Relaxed point defects in Cs6PtGa4S10 (P-1)

Each is one defect in a periodic cell, named by the atoms that it adds and removes. Nearby atoms may have rearranged, and its site needn't be the most stable one. Unless it was free, the lattice is the bulk crystal's, which may come from another functional.

Ga in place of one Pt atom (Cs18Ga13Pt2S30, charge +1), relaxed in r2SCAN:
63
Lattice="0.3296 6.9983 -10.3172 9.0077 8.8817 0.0031 4.2361 -10.7556 -10.3111" pbc="T T T"
Cs 7.517 0.149 -19.37
S 5.492 -2.914 -18.608
Cs 10.065 4.327 -18.188
S 11.527 7.244 -16.566
Ga 10.218 0.615 -16.47
S 8.282 1.832 -16.329
Cs 5.946 4.277 -15.465
Cs 4.238 -4.63 -15.404
Cs 6.254 -1.028 -15.415
S 3.9 1.381 -14.572
S 11.211 1.326 -14.529
Ga 10.998 11.507 -14.461
Ga 9.31 2.585 -14.425
S 9.727 4.82 -14.35
S 8.008 -4.022 -14.326
S 6.345 -6.522 -12.585
Cs 10.936 7.783 -12.561
S 9.751 11.319 -12.555
Cs 9.147 -1.093 -12.547
S 8.055 2.37 -12.546
Ga 6.74 -4.222 -12.375
Ga 8.469 4.661 -12.39
Ga 10.15 13.586 -12.438
S 5.023 -2.766 -12.314
S 6.756 6.112 -12.346
Cs 4.765 3.072 -11.565
Cs 12.027 3.161 -11.529
S 9.355 5.36 -10.453
S 2.094 5.462 -10.536
S 7.629 -3.537 -10.431
Pt 5.926 -1.884 -10.3
Pt 7.65 7.005 -10.329
S 4.221 -0.24 -10.174
S 5.947 8.656 -10.199
S 11.498 -0.32 -10.108
Cs 1.553 1.965 -9.099
Cs 8.811 2.047 -9.066
S 6.82 -0.992 -8.282
S 8.555 7.89 -8.317
Ga 6.838 9.346 -8.258
Ga 3.425 -8.467 -8.187
Ga 5.107 0.459 -8.238
S 3.834 -6.202 -8.066
Cs 2.64 -2.663 -8.066
S 5.52 2.751 -8.086
Cs 4.429 6.216 -8.084
S 7.233 11.645 -8.047
S 3.85 0.303 -6.277
S 5.569 9.146 -6.306
Ga 2.577 -6.387 -6.167
Ga 4.266 2.538 -6.206
S 9.675 3.739 -6.057
S 2.364 3.797 -6.102
Cs 7.63 0.844 -5.164
Cs 7.323 6.153 -5.217
Cs 9.337 9.753 -5.225
S 5.296 3.294 -4.304
Ga 3.359 4.51 -4.162
S 2.034 -2.122 -4.068
Cs 3.516 0.797 -2.451
S 8.064 8.01 -2.002
Cs 6.058 4.965 -1.26
Ga 9.006 8.88 0.001

Ga in place of one Pt atom (Cs18Ga13Pt2S30, charge -1), loosely relaxed in r2SCAN:
63
Lattice="0.3296 6.9983 -10.3172 9.0077 8.8817 0.0031 4.2361 -10.7556 -10.3111" pbc="T T T"
Ga 13.146 4.443 -20.123
Cs 7.51 0.131 -19.368
S 5.62 -2.703 -18.349
Cs 10.08 4.447 -18.227
S 11.485 7.304 -16.59
Ga 10.255 0.647 -16.517
S 8.337 1.893 -16.393
Cs 4.278 -4.508 -15.499
Cs 5.928 4.251 -15.47
Cs 6.329 -0.954 -15.37
S 3.906 1.342 -14.557
S 11.274 1.395 -14.606
Ga 9.358 2.627 -14.48
Ga 11.008 11.487 -14.467
S 9.748 4.864 -14.382
S 8 -4.041 -14.322
Cs 9.39 -1.11 -12.562
S 8.089 2.388 -12.613
Cs 10.959 7.798 -12.596
S 9.729 11.247 -12.616
S 6.335 -6.494 -12.525
Ga 10.166 13.578 -12.461
Ga 6.739 -4.196 -12.364
Ga 8.477 4.683 -12.435
S 6.764 6.139 -12.391
S 5.02 -2.747 -12.301
Cs 4.799 3.049 -11.586
Cs 12.033 3.112 -11.524
S 2.271 5.232 -10.615
S 9.36 5.371 -10.493
S 7.637 -3.49 -10.434
Pt 7.652 7.015 -10.361
Pt 5.916 -1.862 -10.286
S 5.948 8.661 -10.216
S 4.195 -0.233 -10.148
S 11.413 -0.071 -10.099
Cs 8.806 2.045 -9.058
Cs 1.547 2.05 -9.123
S 8.56 7.893 -8.35
Ga 6.843 9.346 -8.276
Ga 3.485 -8.428 -8.246
S 6.78 -0.99 -8.247
Ga 5.076 0.467 -8.208
Cs 2.617 -2.67 -8.05
Cs 4.25 6.257 -8.095
S 7.244 11.639 -8.101
S 3.887 -6.092 -8.034
S 5.494 2.754 -8.017
S 3.815 0.283 -6.259
S 5.599 9.173 -6.306
Ga 2.601 -6.369 -6.194
Ga 4.228 2.514 -6.146
S 9.69 3.764 -6.089
S 2.321 3.76 -6.033
Cs 7.262 6.063 -5.273
Cs 7.645 0.887 -5.163
Cs 9.31 9.641 -5.203
S 5.236 3.224 -4.217
S 2.143 -2.183 -4.109
Ga 3.332 4.488 -4.108
Cs 3.343 0.736 -2.298
S 8.053 7.874 -2.349
Cs 6.11 5.07 -1.256

Pt in place of one S atom (Cs18Ga12Pt4S29, charge -2), loosely relaxed in r2SCAN:
63
Lattice="0.3296 6.9983 -10.3172 9.0077 8.8817 0.0031 4.2361 -10.7556 -10.3111" pbc="T T T"
Pt 13.518 5.071 -20.595
Cs 7.268 0 -19.443
S 5.326 -3.073 -18.493
Cs 10.206 4.16 -18.441
Ga 12.532 7.177 -18.342
S 8.241 1.652 -16.552
Ga 10.194 0.566 -16.462
S 11.275 6.991 -16.252
Ga 11.744 9.277 -16.252
Cs 4.252 -4.784 -15.454
Cs 6.194 -1.057 -15.477
Cs 6.19 4.186 -15.482
Ga 9.585 3.043 -14.838
Pt 10.116 5.432 -14.844
S 11.307 1.236 -14.62
S 3.836 1.329 -14.438
Ga 10.965 11.488 -14.414
S 7.963 -3.999 -14.339
S 8.314 2.654 -12.837
Ga 8.801 5.064 -12.783
Cs 9.224 -0.902 -12.666
S 6.235 -6.476 -12.623
S 9.629 11.333 -12.567
Ga 6.659 -4.178 -12.409
S 6.745 6.177 -12.361
Ga 10.136 13.596 -12.424
S 4.963 -2.713 -12.29
Cs 10.901 7.977 -12.33
Cs 11.847 3.152 -11.688
Cs 5.132 3.159 -11.561
S 7.587 -3.545 -10.478
S 2.054 5.375 -10.5
S 9.349 5.403 -10.498
Pt 5.943 -1.85 -10.297
Pt 7.635 7.008 -10.337
S 5.906 8.667 -10.169
S 11.43 -0.351 -10.08
S 4.291 -0.16 -10.114
Cs 8.87 2.105 -9.184
Cs 1.587 2.032 -9.132
S 6.929 -0.972 -8.314
S 8.585 7.871 -8.314
Ga 5.218 0.471 -8.182
Ga 6.851 9.303 -8.237
Cs 4.328 6.237 -8.097
Cs 2.623 -2.725 -8.046
S 5.615 2.774 -7.992
S 7.301 11.559 -8.038
S 3.611 -6.423 -7.864
S 5.6 9.051 -6.294
S 3.946 0.282 -6.235
Ga 4.325 2.521 -6.139
S 2.416 3.758 -6.117
S 9.593 3.687 -5.968
Cs 9.361 9.716 -5.241
Cs 7.309 6.161 -5.127
Cs 7.507 0.904 -5.042
S 5.241 3.311 -4.188
S 2.072 -2.167 -4.065
Ga 3.314 4.53 -4.148
Cs 3.387 0.746 -2.318
S 8.1 8.058 -2.052
Cs 6.041 5.069 -1.145

Pt in place of one S atom (Cs18Ga12Pt4S29, charge -4), relaxed in r2SCAN:
63
Lattice="0.3296 6.9983 -10.3172 9.0077 8.8817 0.0031 4.2361 -10.7556 -10.3111" pbc="T T T"
Cs 7.446 0.105 -19.369
S 5.529 -2.762 -18.482
Cs 10.381 4.358 -18.463
S 8.48 2.001 -16.778
S 11.341 7.293 -16.762
Ga 10.382 0.86 -16.561
Cs 4.232 -4.37 -15.487
Cs 6.181 4.012 -15.255
Cs 6.521 -0.598 -15.181
S 11.686 1.51 -14.867
S 3.713 1.219 -14.562
S 7.995 -4.01 -14.383
Ga 9.259 2.317 -14.222
S 9.683 4.709 -14.233
S 6.404 -6.502 -12.561
Cs 9.425 -1.073 -12.635
Cs 10.75 7.607 -12.57
S 9.627 11.2 -12.578
Pt 7.602 2.184 -12.508
Ga 6.729 -4.182 -12.41
S 6.938 6.479 -12.377
Ga 10.133 13.499 -12.366
S 4.972 -2.796 -12.338
Ga 8.198 4.486 -12.199
Cs 11.904 3.173 -11.728
Cs 4.562 2.933 -11.557
S 7.669 -3.498 -10.505
S 2.123 5.24 -10.475
S 9.366 5.447 -10.366
Pt 5.885 -1.916 -10.289
S 11.609 -0.058 -10.258
Pt 0.413 7.015 -10.307
Pt 7.69 7.106 -10.24
S 4.113 -0.32 -10.082
S 5.906 8.69 -10.07
Cs 8.699 1.985 -9.339
Cs 1.589 1.967 -9.093
Ga 3.452 -8.371 -8.291
S 6.789 -1.08 -8.211
Ga 5.097 0.384 -8.199
Ga 6.868 9.382 -8.16
S 7.38 11.622 -8.222
S 5.476 2.695 -8.086
S 8.547 7.875 -8.138
S 3.807 -6.052 -8.027
Cs 4.257 6.307 -8.04
Cs 2.616 -2.695 -7.942
S 3.881 0.279 -6.184
Ga 4.279 2.516 -6.173
Ga 11.458 2.49 -6.238
S 5.663 9.314 -6.195
S 9.538 3.749 -6.104
S 2.372 3.77 -6.072
Cs 7.653 0.678 -5.206
Cs 7.265 6.216 -5.161
Cs 9.387 9.66 -5.104
S 5.304 3.275 -4.268
Ga 3.371 4.509 -4.153
Ga 10.539 4.415 -4.148
S 2.073 -2.265 -4.037
Cs 3.381 0.696 -2.195
S 8.086 7.913 -2.081
Cs 6.044 5.001 -1.232

Pt in place of one S atom (Cs18Ga12Pt4S29, charge -1, atomic moments summing to 0.5 μB), loosely relaxed in r2SCAN:
63
Lattice="0.3296 6.9983 -10.3172 9.0077 8.8817 0.0031 4.2361 -10.7556 -10.3111" pbc="T T T"
Pt 13.529 5.082 -20.586
Cs 7.327 0.023 -19.401
S 5.324 -3.085 -18.468
Cs 10.219 4.169 -18.417
Ga 12.575 7.192 -18.346
Ga 10.211 0.598 -16.509
S 8.302 1.796 -16.505
S 11.28 7 -16.274
Ga 11.75 9.288 -16.252
Cs 6.09 4.224 -15.486
Cs 4.283 -4.734 -15.423
Cs 6.242 -1.006 -15.428
Ga 9.528 2.972 -14.754
Pt 10.075 5.345 -14.819
S 11.277 1.328 -14.647
S 3.82 1.299 -14.431
Ga 10.956 11.483 -14.41
S 7.962 -3.999 -14.335
S 8.264 2.592 -12.815
Ga 8.765 4.95 -12.761
S 6.268 -6.487 -12.603
Cs 9.249 -0.955 -12.626
S 9.635 11.345 -12.56
Ga 6.671 -4.186 -12.395
S 6.814 6.188 -12.432
Cs 10.896 7.943 -12.37
Ga 10.148 13.608 -12.428
S 4.961 -2.733 -12.289
Cs 11.905 3.101 -11.625
Cs 5.054 3.199 -11.555
S 9.382 5.393 -10.556
S 7.591 -3.538 -10.464
S 2.069 5.397 -10.506
Pt 7.653 6.988 -10.371
Pt 5.932 -1.852 -10.299
S 5.918 8.629 -10.194
S 4.277 -0.161 -10.135
S 11.429 -0.351 -10.048
Cs 8.849 2.084 -9.179
Cs 1.583 2.039 -9.128
S 6.907 -0.97 -8.313
S 8.554 7.825 -8.318
Ga 6.842 9.283 -8.259
Ga 5.197 0.478 -8.201
Cs 2.615 -2.701 -8.078
Cs 4.315 6.244 -8.072
S 7.292 11.548 -8.078
S 5.598 2.778 -8.004
S 3.647 -6.424 -7.836
S 5.567 9.106 -6.308
S 3.927 0.288 -6.25
Ga 4.314 2.526 -6.147
S 2.401 3.759 -6.098
S 9.599 3.668 -5.975
Cs 9.346 9.74 -5.226
Cs 7.51 0.9 -5.095
Cs 7.303 6.174 -5.144
S 5.255 3.307 -4.205
S 2.077 -2.178 -4.08
Ga 3.329 4.524 -4.141
Cs 3.402 0.748 -2.337
S 8.127 8.091 -2.056
Cs 6.043 5.063 -1.176

Pt in place of one S atom (Cs18Ga12Pt4S29, charge -3, atomic moments summing to 0.5 μB), loosely relaxed in r2SCAN:
63
Lattice="0.3296 6.9983 -10.3172 9.0077 8.8817 0.0031 4.2361 -10.7556 -10.3111" pbc="T T T"
Cs 7.451 0.108 -19.359
S 5.472 -2.833 -18.608
Cs 10.33 4.361 -18.417
S 8.494 1.994 -16.756
S 11.358 7.266 -16.748
Ga 10.394 0.835 -16.562
Cs 4.225 -4.359 -15.461
Cs 6.17 4.014 -15.232
Cs 6.545 -0.54 -15.104
S 11.659 1.511 -14.842
S 3.725 1.217 -14.552
S 7.993 -3.987 -14.382
S 9.712 4.721 -14.257
Ga 9.283 2.32 -14.244
S 6.409 -6.481 -12.558
Cs 9.44 -1.093 -12.589
Cs 10.725 7.627 -12.579
S 9.643 11.222 -12.564
Pt 7.623 2.201 -12.512
Ga 6.744 -4.174 -12.411
S 6.981 6.513 -12.404
Ga 10.147 13.499 -12.379
S 4.991 -2.77 -12.325
Ga 8.229 4.516 -12.243
Cs 11.888 3.169 -11.714
Cs 4.534 2.944 -11.543
S 7.665 -3.466 -10.5
S 2.058 5.311 -10.462
S 9.359 5.427 -10.374
Pt 5.885 -1.913 -10.297
S 11.602 -0.142 -10.26
Pt 7.694 7.095 -10.243
S 4.09 -0.372 -10.077
S 5.914 8.683 -10.07
Cs 8.681 1.997 -9.349
Cs 1.567 1.919 -9.084
Ga 3.418 -8.386 -8.287
S 6.786 -1.055 -8.273
Ga 5.07 0.386 -8.203
Ga 6.874 9.37 -8.162
S 7.4 11.614 -8.205
S 5.447 2.693 -8.108
S 8.532 7.848 -8.132
S 3.792 -6.094 -8.038
Cs 4.301 6.298 -8.022
Cs 2.593 -2.716 -7.937
S 3.889 0.269 -6.186
Ga 4.273 2.513 -6.175
Ga 11.462 2.472 -6.221
S 5.669 9.304 -6.189
S 9.542 3.72 -6.08
S 2.372 3.78 -6.067
Cs 7.646 0.663 -5.25
Cs 7.3 6.24 -5.116
Cs 9.392 9.697 -5.143
S 5.316 3.297 -4.291
Ga 3.38 4.524 -4.155
Ga 10.553 4.414 -4.145
S 2.068 -2.256 -4.032
Cs 3.455 0.704 -2.252
S 8.113 7.956 -2.036
Cs 6.037 4.983 -1.213
Pt 0.034 0.015 -0.026

Pt in place of one Cs atom (Cs17Ga12Pt4S30, charge +1), loosely relaxed in r2SCAN:
63
Lattice="0.3296 6.9983 -10.3172 9.0077 8.8817 0.0031 4.2361 -10.7556 -10.3111" pbc="T T T"
Cs 7.285 -0.038 -19.096
S 5.164 -3.03 -18.789
Cs 10.308 4.18 -18.005
S 11.251 7.233 -16.709
Ga 10.161 0.64 -16.51
S 8.241 1.892 -16.374
Cs 5.947 4.356 -15.511
Cs 4.485 -4.166 -15.418
S 3.911 1.386 -14.93
S 11.185 1.451 -14.635
Ga 9.291 2.708 -14.509
S 9.734 4.933 -14.42
S 8.221 -4.031 -14.254
Cs 7.779 -0.662 -13.667
Cs 11.135 7.802 -12.701
S 9.787 11.144 -12.705
S 7.986 2.555 -12.648
Ga 8.424 4.818 -12.486
S 6.666 6.204 -12.397
S 6.608 -6.326 -12.256
Ga 7.005 -4.057 -12.306
S 5.229 -2.699 -12.19
Cs 12.031 3.225 -11.816
Cs 4.682 3.128 -11.655
Pt 10.125 -2.492 -11.386
S 1.905 5.311 -10.628
S 9.373 5.513 -10.587
S 8.066 -3.022 -10.48
S 11.228 -0.641 -10.539
Pt 7.586 7.054 -10.37
Pt 6.153 -1.673 -10.26
S 4.298 -0.236 -10.116
S 5.789 8.571 -10.126
Cs 8.683 2.092 -9.249
Cs 1.513 2.003 -9.067
S 3.404 -6.401 -8.51
S 8.521 7.916 -8.365
Ga 12.093 0.213 -8.338
S 6.92 -0.808 -8.193
Ga 5.101 0.528 -8.154
Ga 6.761 9.308 -8.237
Cs 2.578 -2.681 -8.108
S 5.34 2.841 -8.053
Cs 4.105 6.241 -8.055
S 7.193 11.593 -8.08
Ga 11.455 2.454 -6.416
S 3.763 0.325 -6.266
S 5.504 9.168 -6.299
S 9.582 3.754 -6.227
Ga 4.171 2.559 -6.116
S 2.273 3.815 -5.826
Cs 7.235 6.11 -5.381
Cs 9.205 9.768 -5.26
Cs 7.614 0.914 -5.113
Ga 10.649 4.457 -4.338
S 5.275 3.203 -4.219
S 1.91 -2.16 -4.148
Ga 3.437 4.523 -3.981
Cs 3.267 0.817 -2.347
S 7.962 8.035 -2.283
Ga 9.705 6.419 -2.215
Cs 6.173 4.646 -1.196
Pt 8.894 8.833 -0.254

Pt in place of one Ga atom (Cs18Ga11Pt4S30, charge +1, atomic moments summing to 1.5 μB), loosely relaxed in r2SCAN:
63
Lattice="0.3296 6.9983 -10.3172 9.0077 8.8817 0.0031 4.2361 -10.7556 -10.3111" pbc="T T T"
Cs 7.435 0.168 -19.409
S 5.545 -2.858 -18.595
Ga 3.782 -1.463 -18.504
Cs 10.137 4.301 -18.299
S 11.487 7.25 -16.57
Ga 2.904 0.607 -16.459
Ga 10.208 0.672 -16.425
S 8.174 1.675 -16.279
Cs 5.747 4.081 -15.994
Cs 4.324 -4.594 -15.616
Cs 6.228 -1.139 -15.439
S 11.277 1.623 -14.662
S 8.943 4.851 -14.658
S 3.908 1.296 -14.526
Ga 9.227 2.622 -14.477
S 7.999 -4.076 -14.37
Ga 2.04 2.614 -14.419
Cs 10.934 7.721 -12.747
S 6.368 -6.584 -12.609
Cs 9.313 -1.094 -12.608
S 9.749 11.274 -12.564
Ga 6.706 -4.278 -12.441
S 4.934 -2.883 -12.362
Ga 1.218 4.666 -12.37
Pt 8.361 4.792 -12.388
S 7.403 6.877 -12.376
S 8.578 2.432 -12.324
Cs 5.037 2.952 -11.637
Cs 12.11 2.947 -11.527
S 7.602 -3.523 -10.525
Pt 5.865 -1.921 -10.399
S 2.127 5.377 -10.442
S 4.151 -0.282 -10.257
Pt 0.397 6.979 -10.28
S 8.62 5.172 -10.156
S 11.553 -0.334 -10.096
Pt 7.628 7.214 -10.135
S 5.97 8.87 -10.053
Cs 1.523 2.02 -9.107
Cs 8.913 1.841 -8.959
S 6.811 -0.994 -8.44
Cs 2.428 -2.675 -8.259
Ga 5.066 0.426 -8.327
S 5.525 2.705 -8.126
S 3.817 -6.157 -8.031
Cs 4.367 6.23 -7.965
S 8.433 7.851 -8.015
Ga 6.814 9.419 -8.043
S 7.231 11.679 -7.992
S 3.813 0.247 -6.374
Ga 4.266 2.475 -6.242
S 2.377 3.748 -6.125
S 5.624 9.183 -6.089
S 9.717 3.802 -6.049
Cs 7.595 0.966 -5.398
Cs 7.336 6.129 -4.994
Cs 9.384 9.814 -4.957
S 5.28 3.204 -4.312
Ga 3.373 4.443 -4.181
S 2.179 -2.165 -3.982
Cs 3.561 0.7 -2.252
S 8.163 7.994 -1.97
Cs 6.101 5.083 -1.237

Pt in place of one Ga atom (Cs18Ga11Pt4S30, charge -1), loosely relaxed in r2SCAN:
63
Lattice="0.3296 6.9983 -10.3172 9.0077 8.8817 0.0031 4.2361 -10.7556 -10.3111" pbc="T T T"
Cs 7.452 0.118 -19.414
S 5.522 -2.901 -18.565
Ga 3.778 -1.476 -18.491
Cs 10.096 4.312 -18.236
Ga 10.212 0.638 -16.477
S 11.501 7.261 -16.544
Ga 2.93 0.61 -16.43
S 8.182 1.641 -16.297
Cs 5.847 4.162 -15.831
Cs 4.244 -4.593 -15.54
Cs 6.221 -1.129 -15.426
S 11.332 1.512 -14.707
S 9.127 4.798 -14.74
S 3.906 1.289 -14.475
Ga 9.289 2.588 -14.489
Ga 2.043 2.602 -14.404
S 7.986 -4.038 -14.336
S 6.313 -6.541 -12.612
Cs 9.341 -1.092 -12.622
S 9.703 11.295 -12.584
Cs 10.739 7.627 -12.532
Ga 6.677 -4.24 -12.408
S 8.658 2.3 -12.365
Ga 1.221 4.68 -12.386
Pt 8.416 4.699 -12.44
S 7.302 6.737 -12.434
S 4.917 -2.836 -12.34
Cs 5.268 3.198 -11.575
Cs 11.995 2.99 -11.537
S 7.579 -3.509 -10.49
S 2.137 5.363 -10.459
Pt 5.853 -1.881 -10.368
Pt 0.395 6.976 -10.278
S 4.162 -0.217 -10.236
Pt 7.576 7.165 -10.175
S 11.543 -0.33 -10.079
S 8.528 5.058 -10.141
S 5.963 8.937 -10.142
Cs 1.526 2.023 -9.138
Cs 8.896 1.886 -8.971
S 6.791 -0.976 -8.39
Cs 2.354 -2.722 -8.329
Ga 5.057 0.451 -8.288
S 5.536 2.723 -8.058
Cs 4.471 6.257 -8.114
Ga 6.832 9.411 -8.149
S 3.843 -6.169 -8.009
S 8.456 7.881 -8.046
S 7.227 11.703 -8.039
S 3.798 0.272 -6.333
Ga 4.251 2.501 -6.204
S 5.589 9.16 -6.187
S 2.373 3.798 -6.128
S 9.729 3.786 -6.037
Cs 7.613 0.919 -5.283
Cs 7.339 6.139 -5.079
Cs 9.387 9.763 -5.075
S 5.253 3.247 -4.276
Ga 3.341 4.487 -4.169
S 2.177 -2.174 -4.004
Cs 3.611 0.673 -2.27
S 8.188 8.029 -2.002
Cs 6.094 5.129 -1.239
